Relaxed structures from a DFT study of the Σ57 (445)[1-10] symmetric tilt grain boundary in CsCl-type RhAl

They can include metastable forms and reference structures, such as a clean host or a free molecule. Learned potentials proposed many of the starting structures, and made any amorphous part.

One form of the boundary (66 Al and 66 Rh atoms), relaxed in r2SCAN:
132
Lattice="4.2123 0 0 2.1061 15.9011 0 0 0 26.926" pbc="T T T"
Al 1.053 5.42 0.139
Rh 3.159 11.58 0.34
Al 3.159 1.796 0.538
Rh 1.053 7.944 0.719
Al 3.159 14.077 0.918
Rh 3.159 4.288 1.116
Al 5.265 10.453 1.313
Rh 1.053 0.676 1.521
Al 3.159 6.833 1.719
Rh 5.265 12.965 1.896
Al 1.053 3.171 2.128
Rh 3.159 9.346 2.293
Al 5.265 15.452 2.49
Rh 1.053 5.708 2.633
Al 3.159 11.861 2.92
Rh 3.159 2.037 3.107
Al 5.265 8.22 3.318
Rh 3.159 14.347 3.476
Al 3.159 4.553 3.659
Rh 5.265 10.738 3.817
Al 1.053 0.947 4.187
Rh 3.159 7.092 4.23
Al 5.265 13.244 4.548
Rh 1.053 3.41 4.642
Al 3.159 9.565 4.92
Rh 5.265 15.706 5.029
Al 1.053 5.932 5.115
Rh 3.159 12.16 5.443
Al 3.159 2.347 5.721
Rh 5.265 8.489 5.824
Rh 3.159 4.806 6.108
Al 3.159 14.626 6.081
Al 5.265 10.992 6.231
Al 3.159 0.195 7.416
Al 1.053 3.722 7.429
Al 3.159 7.524 7.423
Rh 1.053 6.226 7.454
Rh 3.159 10.042 7.455
Rh 5.265 13.472 7.463
Rh 1.053 1.251 8.354
Al 5.265 11.004 8.677
Rh 3.159 4.931 8.822
Al 3.159 14.598 8.812
Al 3.159 2.455 9.141
Rh 5.265 8.508 9.086
Rh 3.159 12.175 9.461
Al 1.053 5.992 9.805
Rh 5.265 15.727 9.859
Al 3.159 9.581 9.99
Rh 1.053 3.475 10.261
Al 5.265 13.271 10.357
Rh 3.159 7.13 10.71
Al 1.053 0.981 10.809
Rh 5.265 10.766 11.094
Al 3.159 4.584 11.252
Rh 3.159 14.375 11.424
Al 5.265 8.253 11.599
Rh 3.159 2.074 11.818
Al 3.159 11.885 11.993
Rh 1.053 5.716 12.273
Al 5.265 15.482 12.414
Rh 3.159 9.378 12.626
Al 1.053 3.203 12.787
Rh 5.265 12.995 13.01
Al 3.159 6.855 13.202
Rh 1.053 0.701 13.393
Al 5.265 10.481 13.602
Rh 3.159 4.321 13.803
Al 3.159 14.105 14.001
Rh 5.265 7.957 14.182
Al 3.159 1.824 14.381
Rh 3.159 11.613 14.579
Al 1.053 5.448 14.776
Rh 5.265 15.226 14.984
Al 3.159 9.068 15.182
Rh 1.053 2.936 15.36
Al 5.265 12.73 15.591
Rh 3.159 6.555 15.756
Al 1.053 0.449 15.953
Rh 5.265 10.193 16.096
Al 3.159 4.04 16.383
Rh 3.159 13.864 16.57
Al 1.053 7.681 16.781
Rh 3.159 1.554 16.939
Al 3.159 11.348 17.122
Rh 1.053 5.163 17.28
Al 5.265 14.954 17.65
Rh 3.159 8.809 17.693
Al 1.053 2.657 18.011
Rh 5.265 12.492 18.105
Al 3.159 6.336 18.383
Rh 1.053 0.195 18.492
Al 5.265 9.969 18.578
Rh 3.159 3.741 18.906
Al 3.159 13.554 19.184
Rh 1.053 7.412 19.287
Al 3.159 1.275 19.544
Rh 3.159 11.095 19.571
Al 1.053 4.909 19.694
Rh 1.053 2.429 20.926
Rh 3.159 5.859 20.918
Al 3.159 8.377 20.886
Rh 5.265 9.675 20.917
Al 5.265 12.179 20.892
Al 3.159 15.706 20.879
Rh 5.265 14.65 21.817
Al 1.053 4.897 22.14
Al 3.159 1.303 22.275
Rh 3.159 10.971 22.285
Rh 1.053 7.393 22.549
Al 3.159 13.447 22.604
Rh 3.159 3.726 22.924
Rh 1.053 0.175 23.322
Al 5.265 9.909 23.268
Al 3.159 6.32 23.453
Rh 5.265 12.426 23.724
Al 1.053 2.63 23.82
Rh 3.159 8.771 24.174
Al 5.265 14.92 24.272
Rh 1.053 5.135 24.557
Al 3.159 11.317 24.715
Rh 3.159 1.526 24.887
Al 1.053 7.649 25.062
Rh 3.159 13.827 25.281
Al 3.159 4.016 25.456
Rh 5.265 10.185 25.736
Al 1.053 0.419 25.877
Rh 3.159 6.523 26.089
Al 5.265 12.698 26.25
Rh 1.053 2.906 26.473
Al 3.159 9.046 26.665
Rh 5.265 15.2 26.856

One form of the boundary (68 Al and 68 Rh atoms), relaxed in r2SCAN:
136
Lattice="4.2123 0 0 2.1061 15.9011 0 0 0 27.6014" pbc="T T T"
Al 3.159 15.467 0.084
Rh 3.159 5.69 0.312
Al 5.265 11.802 0.437
Rh 1.053 2.076 0.655
Al 3.159 8.19 0.962
Rh 5.265 14.334 1.037
Al 1.053 4.571 1.305
Rh 3.159 10.691 1.447
Al 3.159 0.957 1.619
Rh 1.053 7.071 1.927
Al 3.159 13.222 2.005
Rh 3.159 3.444 2.25
Al 5.265 9.544 2.568
Rh 3.159 15.754 2.6
Al 3.159 5.953 2.865
Rh 5.265 12.081 2.935
Al 1.053 2.35 3.274
Rh 3.159 8.468 3.519
Al 5.265 14.638 3.596
Rh 1.053 4.816 3.841
Al 3.159 10.931 3.947
Rh 3.159 1.202 4.158
Rh 3.159 13.47 4.482
Al 1.053 7.503 4.812
Al 3.159 3.722 4.93
Al 1.053 0.013 5.225
Rh 5.265 10.007 5.222
Rh 3.159 6.2 5.318
Al 5.265 12.475 5.312
Rh 1.053 2.581 5.821
Rh 5.265 14.764 6.143
Al 1.053 5.069 6.374
Al 3.159 1.394 6.572
Al 3.159 11.012 6.584
Rh 3.159 8.502 6.969
Rh 5.265 12.14 7.608
Rh 1.053 0.23 7.744
Al 3.159 6.083 7.728
Al 3.159 13.642 7.695
Al 5.265 9.577 7.89
Rh 3.159 3.486 8.05
Rh 1.053 7.097 8.602
Al 3.159 0.986 8.986
Rh 3.159 10.736 9.041
Al 1.053 4.566 9.109
Rh 5.265 14.381 9.317
Al 3.159 8.29 9.521
Rh 1.053 2.162 9.816
Al 5.265 11.866 10.021
Rh 3.159 5.749 10.175
Al 3.159 15.465 10.258
Rh 5.265 9.356 10.58
Al 3.159 3.261 10.676
Rh 3.159 12.986 10.939
Al 1.053 6.875 11.13
Rh 3.159 0.713 11.383
Al 3.159 10.476 11.549
Rh 1.053 4.382 11.725
Al 5.265 14.106 11.858
Rh 3.159 7.977 12.151
Al 1.053 1.851 12.286
Rh 5.265 11.59 12.547
Al 3.159 5.489 12.716
Rh 3.159 15.227 12.885
Al 5.265 9.087 13.146
Rh 3.159 2.969 13.274
Al 3.159 12.724 13.473
Rh 1.053 6.606 13.728
Al 3.159 0.434 13.885
Rh 3.159 10.211 14.113
Al 1.053 4.099 14.237
Rh 5.265 13.825 14.456
Rh 1.053 1.567 14.837
Al 3.159 7.711 14.763
Al 5.265 11.33 15.106
Rh 3.159 5.211 15.248
Al 3.159 14.944 15.419
Rh 5.265 8.83 15.728
Al 3.159 2.679 15.806
Rh 3.159 12.457 16.051
Rh 3.159 0.147 16.4
Al 1.053 6.357 16.368
Rh 1.053 3.82 16.735
Al 3.159 9.948 16.666
Al 5.265 13.551 17.075
Rh 3.159 7.433 17.32
Al 1.053 1.263 17.396
Rh 5.265 11.085 17.642
Al 3.159 4.97 17.748
Rh 3.159 14.699 17.959
Rh 3.159 2.431 18.283
Al 5.265 8.398 18.612
Al 3.159 12.179 18.731
Rh 1.053 5.894 19.023
Al 5.265 15.888 19.026
Al 1.053 3.427 19.113
Rh 3.159 9.701 19.119
Rh 5.265 13.32 19.621
Rh 1.053 1.137 19.944
Al 5.265 10.832 20.175
Al 3.159 4.889 20.384
Al 3.159 14.507 20.373
Rh 3.159 7.399 20.769
Rh 1.053 3.761 21.409
Al 3.159 2.259 21.495
Al 3.159 9.818 21.528
Rh 5.265 15.672 21.544
Al 1.053 6.324 21.691
Rh 3.159 12.415 21.851
Rh 5.265 8.804 22.403
Rh 3.159 5.165 22.841
Al 3.159 14.915 22.786
Al 5.265 11.335 22.909
Rh 1.053 1.52 23.118
Al 3.159 7.611 23.322
Rh 5.265 13.739 23.617
Al 1.053 4.035 23.822
Rh 3.159 10.152 23.976
Al 3.159 0.436 24.059
Rh 1.053 6.545 24.38
Al 3.159 12.64 24.477
Rh 3.159 2.915 24.74
Al 5.265 9.026 24.93
Rh 3.159 15.188 25.184
Al 3.159 5.425 25.349
Rh 5.265 11.52 25.525
Al 1.053 1.795 25.659
Rh 3.159 7.924 25.952
Al 5.265 14.05 26.087
Rh 1.053 4.311 26.348
Al 3.159 10.412 26.517
Rh 3.159 0.674 26.686
Al 1.053 6.814 26.946
Rh 3.159 12.933 27.074
Al 3.159 3.177 27.274
Rh 5.265 9.296 27.529

One form of the boundary (64 Al and 64 Rh atoms), relaxed in r2SCAN:
128
Lattice="4.2123 0 0 2.1061 15.9011 0 0 0 26.1695" pbc="T T T"
Al 1.053 5.472 0.062
Rh 3.159 11.617 0.371
Al 3.159 1.86 0.495
Rh 5.265 7.978 0.708
Al 3.159 14.104 0.918
Rh 3.159 4.355 1.043
Al 5.265 10.494 1.351
Rh 1.053 0.721 1.49
Al 3.159 6.877 1.687
Rh 5.265 12.998 1.935
Al 1.053 3.247 2.048
Rh 3.159 9.39 2.277
Al 5.265 15.488 2.454
Rh 1.053 5.753 2.623
Rh 3.159 2.104 3.026
Al 3.159 11.88 2.996
Al 5.265 8.257 3.306
Rh 3.159 14.377 3.461
Al 3.159 4.636 3.557
Rh 5.265 10.759 3.887
Al 1.053 1.03 4.032
Rh 3.159 7.155 4.182
Rh 1.053 3.535 4.564
Al 5.265 13.19 4.622
Al 3.159 9.609 4.846
Rh 5.265 15.76 4.953
Al 1.053 6.106 5.284
Al 3.159 2.494 5.634
Rh 3.159 12.131 5.557
Rh 5.265 8.51 5.827
Rh 3.159 4.968 5.958
Al 3.159 14.625 5.95
Rh 1.053 1.326 6.48
Al 1.053 3.907 7.244
Al 3.159 0.263 7.31
Al 3.159 7.277 7.277
Rh 3.159 9.805 7.254
Al 5.265 11.09 7.298
Rh 5.265 13.663 7.258
Rh 3.159 4.865 8.552
Al 3.159 14.598 8.583
Rh 5.265 8.459 8.665
Al 3.159 2.388 8.877
Rh 3.159 12.091 8.959
Al 1.053 6.041 9.211
Rh 5.265 15.693 9.611
Al 3.159 9.555 9.655
Rh 1.053 3.439 9.922
Al 5.265 13.143 9.903
Rh 3.159 7.09 10.302
Al 1.053 0.966 10.383
Rh 5.265 10.703 10.608
Al 3.159 4.562 10.948
Rh 3.159 14.307 11.068
Al 5.265 8.197 11.188
Rh 3.159 2.036 11.457
Al 3.159 11.821 11.512
Rh 1.053 5.696 11.879
Al 5.265 15.425 12.069
Rh 3.159 9.326 12.217
Al 1.053 3.175 12.444
Rh 5.265 12.929 12.58
Al 3.159 6.813 12.808
Rh 1.053 0.664 13.014
Al 5.265 10.429 13.147
Rh 3.159 4.284 13.455
Al 3.159 14.041 13.58
Rh 1.053 7.923 13.793
Al 3.159 1.797 14.003
Rh 3.159 11.546 14.128
Al 1.053 5.407 14.436
Rh 5.265 15.18 14.574
Al 3.159 9.024 14.771
Rh 1.053 2.903 15.02
Al 5.265 12.654 15.132
Rh 3.159 6.511 15.361
Al 1.053 0.413 15.539
Rh 5.265 10.149 15.707
Al 3.159 4.022 16.081
Rh 3.159 13.797 16.11
Al 1.053 7.644 16.39
Rh 3.159 1.524 16.546
Al 3.159 11.265 16.641
Rh 1.053 5.142 16.972
Al 5.265 14.871 17.117
Rh 3.159 8.746 17.266
Rh 5.265 12.366 17.648
Al 1.053 2.711 17.707
Al 3.159 6.292 17.931
Rh 1.053 0.141 18.038
Al 5.265 9.795 18.369
Rh 3.159 3.771 18.642
Al 3.159 13.407 18.719
Rh 1.053 7.391 18.912
Al 3.159 1.276 19.035
Rh 3.159 10.933 19.043
Rh 5.265 14.575 19.564
Rh 1.053 2.238 20.342
Rh 3.159 6.096 20.339
Al 5.265 11.994 20.329
Al 1.053 4.811 20.383
Al 3.159 8.624 20.362
Al 3.159 15.638 20.394
Rh 3.159 11.036 21.636
Al 3.159 1.303 21.668
Rh 1.053 7.442 21.749
Rh 3.159 3.81 22.044
Al 3.159 13.513 21.961
Al 5.265 9.86 22.295
Rh 1.053 0.209 22.696
Al 3.159 6.346 22.74
Al 1.053 2.758 22.988
Rh 5.265 12.462 23.006
Rh 3.159 8.811 23.387
Al 5.265 14.936 23.467
Rh 1.053 5.198 23.693
Al 3.159 11.339 24.033
Rh 3.159 1.594 24.152
Al 1.053 7.705 24.273
Rh 3.159 13.865 24.542
Al 3.159 4.08 24.597
Rh 5.265 10.205 24.963
Al 1.053 0.477 25.154
Rh 3.159 6.576 25.302
Al 5.265 12.726 25.528
Rh 1.053 2.972 25.664
Al 3.159 9.088 25.893
Rh 5.265 15.237 26.099

The cleaved cell (68 Al and 68 Rh atoms), relaxed in r2SCAN:
136
Lattice="4.2123 0 0 2.1061 15.9011 0 0 0 40.6014" pbc="T T F"
Rh 3.16 8.518 6.797
Rh 5.266 12.142 7.156
Al 3.16 6.106 7.259
Al 5.266 9.671 7.537
Rh 3.16 15.758 7.51
Rh 3.16 3.621 7.874
Al 3.16 13.285 7.915
Al 3.16 1.014 8.242
Rh 1.053 7.131 8.227
Rh 3.16 10.781 8.623
Al 1.053 4.629 8.651
Rh 5.266 14.4 8.982
Al 3.16 8.298 9.175
Rh 1.053 2.138 9.318
Al 5.266 11.902 9.535
Rh 3.16 5.79 9.796
Al 3.16 15.528 9.884
Rh 5.266 9.395 10.207
Al 3.16 3.252 10.266
Rh 3.16 13.015 10.571
Al 1.053 6.894 10.72
Rh 3.16 0.744 10.915
Al 3.16 10.518 11.107
Rh 1.053 4.39 11.302
Al 5.266 14.137 11.464
Al 1.053 1.869 11.812
Rh 3.16 8.01 11.767
Rh 5.266 11.624 12.141
Al 3.16 5.507 12.29
Rh 3.16 15.256 12.482
Al 5.266 9.12 12.74
Rh 3.16 2.987 12.849
Al 3.16 12.744 13.085
Rh 1.053 6.629 13.319
Al 3.16 0.468 13.429
Rh 3.16 10.238 13.705
Al 1.053 4.116 13.804
Rh 5.266 13.858 14.054
Rh 1.053 1.592 14.408
Al 3.16 7.733 14.35
Al 5.266 11.359 14.689
Rh 3.16 5.231 14.827
Al 3.16 14.975 15.005
Rh 5.266 8.856 15.322
Al 3.16 2.699 15.377
Rh 3.16 12.485 15.651
Al 1.053 6.375 15.942
Rh 3.16 0.174 15.98
Al 3.16 9.975 16.249
Rh 1.053 3.84 16.312
Al 5.266 13.578 16.665
Rh 3.16 7.454 16.905
Al 1.053 1.289 16.969
Rh 5.266 11.111 17.235
Al 3.16 4.989 17.321
Rh 3.16 14.727 17.55
Rh 3.16 2.453 17.863
Al 5.266 8.421 18.18
Al 3.16 12.199 18.324
Al 3.16 0.013 18.609
Rh 1.053 5.918 18.6
Al 1.053 3.451 18.687
Rh 3.16 9.718 18.703
Rh 5.266 13.344 19.215
Rh 1.053 1.161 19.525
Al 5.266 10.853 19.765
Al 3.16 4.91 19.958
Al 3.16 14.535 19.965
Rh 3.16 7.423 20.348
Rh 1.053 3.775 20.987
Al 3.16 2.271 21.077
Al 3.16 9.851 21.112
Rh 5.266 15.686 21.136
Al 1.053 6.347 21.257
Rh 3.16 12.447 21.455
Rh 5.266 8.835 21.981
Rh 3.16 5.182 22.414
Al 3.16 14.926 22.386
Al 5.266 11.364 22.505
Rh 1.053 1.53 22.704
Al 3.16 7.636 22.887
Rh 5.266 13.761 23.225
Al 1.053 4.048 23.393
Rh 3.16 10.183 23.563
Al 3.16 0.446 23.653
Rh 1.053 6.565 23.941
Al 3.16 12.663 24.094
Rh 3.16 2.926 24.312
Al 5.266 9.058 24.501
Rh 3.16 15.2 24.787
Al 3.16 5.441 24.918
Rh 5.266 11.546 25.135
Al 1.053 1.805 25.243
Rh 3.16 7.95 25.505
Al 5.266 14.063 25.706
Rh 1.053 4.323 25.908
Al 3.16 10.452 26.124
Rh 3.16 0.684 26.276
Al 1.053 6.83 26.491
Rh 3.16 12.955 26.702
Al 3.16 3.188 26.848
Rh 5.266 9.326 27.09
Al 3.16 15.471 27.302
Rh 3.16 5.704 27.468
Al 5.266 11.835 27.692
Rh 1.053 2.086 27.827
Al 3.16 8.209 28.069
Rh 5.266 14.346 28.253
Al 1.053 4.583 28.453
Rh 3.16 10.72 28.665
Al 3.16 0.959 28.819
Rh 1.053 7.086 29.04
Al 3.16 13.227 29.306
Rh 3.16 3.465 29.408
Al 5.266 9.598 29.675
Rh 3.16 15.757 29.801
Al 3.16 5.976 30.054
Rh 5.266 12.105 30.207
Al 1.053 2.347 30.42
Rh 3.16 8.475 30.57
Al 5.266 14.619 30.831
Rh 1.053 4.84 30.953
Rh 3.16 1.244 31.315
Al 3.16 11.01 31.391
Al 1.053 7.385 31.768
Rh 3.16 13.468 31.803
Al 3.16 3.768 32.119
Rh 5.266 9.87 32.141
Al 1.053 0.062 32.48
Rh 3.16 6.241 32.518
Al 5.266 12.36 32.817
Rh 1.053 2.601 32.9
Al 3.16 8.752 33.125
Rh 5.266 14.935 33.223
Al 1.053 5.121 33.504
Al 3.16 1.536 33.804
